Relaxed structures: SrZrO3/Ba0.5Pb0.5ZrO3 on PbSnO3(001)

Each layer is strained to the substrate's lattice, and an alloy is one ordered cell. In a superlattice, the layers' middles were held while the interfaces relaxed.

Bulk Ba0.5Pb0.5ZrO3, strained in its (001) plane, started from a⁻a⁻c⁺ tilts (Ba0.5Pb0.5ZrO3), relaxed in r2SCAN:
{"group": "Cmcm", "cell": {"a": 8.144, "b": 8.144, "c": 8.531}, "sites": [["Ba", "4c", 0, 0.0105, 0.75], ["O", "8e", 0.2102, 0, 0], ["O", "8f", 0, 0.2885, 0.5277], ["O", "8g", 0.2184, 0.2597, 0.25], ["Pb", "4c", 0, 0.4785, 0.25], ["Zr", "8d", 0.25, 0.25, 0]]}

Bulk Ba0.5Pb0.5ZrO3, strained in its (001) plane, started from a⁻a⁻c⁻ tilts (Ba0.5Pb0.5ZrO3), relaxed in r2SCAN:
{"group": "P2/c", "cell": {"a": 5.759, "b": 5.759, "c": 8.532, "beta": 90.25}, "sites": [["Ba", "2e", 0, 0.4975, 0.25], ["O", "2e", 0, 0.0142, 0.75], ["O", "2f", 0.5, 0.4669, 0.75], ["O", "4g", 0.2047, 0.2958, 0.0059], ["O", "4g", 0.2969, 0.2035, 0.4913], ["Pb", "2f", 0.5, 0.022, 0.75], ["Zr", "2a", 0, 0, 0], ["Zr", "2b", 0.5, 0.5, 0]]}

A superlattice of the two layers (5 Ba, 72 O, 6 Pb, 13 Sr and 24 Zr atoms), relaxed in r2SCAN:
120
Lattice="5.759 0 0 0 5.759 0 0 -0.1033 50.3273" pbc="T T T"
O 4.062 1.169 0.127
O 4.609 4.033 0.194
Ba 2.89 0.002 2.13
O 2.604 2.912 2.127
O 0.159 5.569 2.141
Pb 0.074 3.061 2.176
O 4.497 1.604 4.156
O 4.073 4.506 4.178
Zr 5.753 0.005 4.264
O 1.677 1.144 4.338
Zr 2.85 2.86 4.259
O 1.144 4.01 4.379
O 3.052 2.877 6.397
Pb 5.64 3.011 6.413
O 5.66 5.574 6.401
Ba 2.868 5.742 6.393
O 1.172 1.672 8.458
Zr 2.88 2.842 8.532
O 1.703 4.543 8.481
Zr 0 5.721 8.532
O 4.056 1.141 8.582
O 4.587 4.012 8.606
Pb 0.126 2.833 10.665
O 2.689 2.833 10.665
O 0.082 5.712 10.665
Ba 2.894 5.712 10.665
O 4.587 1.654 12.724
O 4.056 4.524 12.747
O 1.703 1.123 12.848
Zr 2.88 2.823 12.798
Zr 0 5.703 12.798
O 1.172 3.993 12.872
O 3.07 2.814 14.931
Pb 5.633 2.814 14.931
Ba 2.865 5.693 14.931
O 5.677 5.693 14.931
O 1.194 1.614 17
O 1.707 4.501 17
O 4.067 1.104 17.14
Zr 2.88 2.811 17.07
O 4.6 3.964 17.101
Zr 0.002 5.692 17.058
O 2.685 2.843 19.201
Pb 0.113 2.924 19.169
O 0.085 5.516 19.201
Ba 2.888 5.701 19.221
O 4.6 1.637 21.084
Zr 2.897 2.795 21.34
Zr 5.748 5.671 21.333
O 4.016 4.534 21.362
O 1.71 1.083 21.474
O 1.197 3.993 21.459
O 5.489 0.107 23.428
O 3.17 2.643 23.433
Pb 5.687 2.629 23.412
Sr 2.907 5.695 23.415
O 1.748 4.529 25.273
O 1.141 1.636 25.354
Zr 2.853 2.755 25.532
Zr 0.021 5.616 25.527
O 4.069 1.096 25.803
O 4.552 3.986 25.771
O 0.378 -0.026 27.588
Sr 5.723 2.59 27.58
O 2.497 2.888 27.594
Sr 2.903 5.487 27.581
O 4.082 1.097 29.351
O 4.559 3.972 29.36
Zr 2.881 2.776 29.663
Zr 5.753 5.65 29.663
O 1.203 1.569 29.954
O 1.674 4.45 29.972
Sr 2.847 0.066 31.727
O 3.286 2.673 31.728
Sr 0.031 2.943 31.724
O 5.35 5.557 31.728
O 1.208 1.569 33.483
O 1.672 4.449 33.483
Zr 2.88 2.776 33.795
Zr 0 5.656 33.795
O 4.087 1.104 34.107
O 4.551 3.983 34.107
O 0.41 -0.003 35.862
Sr 5.728 2.606 35.862
O 2.47 2.876 35.862
Sr 2.911 5.485 35.862
O 4.087 1.104 37.616
O 4.551 3.983 37.616
Zr 2.88 2.776 37.928
Zr 0 5.656 37.928
O 1.208 1.569 38.24
O 1.672 4.449 38.24
Sr 2.848 0.067 39.995
O 3.289 2.676 39.995
Sr 0.031 2.947 39.995
O 5.349 5.556 39.995
O 1.209 1.569 41.745
O 1.672 4.449 41.749
Zr 2.881 2.776 42.059
Zr 0 5.657 42.059
O 4.087 1.103 42.37
O 4.553 3.983 42.373
O 0.408 0.003 44.124
Sr 5.73 2.607 44.129
O 2.474 2.872 44.123
Sr 2.913 5.486 44.131
O 4.082 1.098 45.903
O 4.559 3.981 45.888
Zr 2.876 2.777 46.188
Zr 0.01 5.654 46.187
O 1.196 1.584 46.498
O 1.69 4.467 46.474
Sr 2.866 0.062 48.261
O 3.246 2.708 48.255
Sr 0.028 2.94 48.288
O 5.4 5.544 48.26
O 1.243 1.537 50.08
O 1.678 4.44 50.059
Zr 5.75 -0.069 50.313
Zr 2.91 2.801 50.318
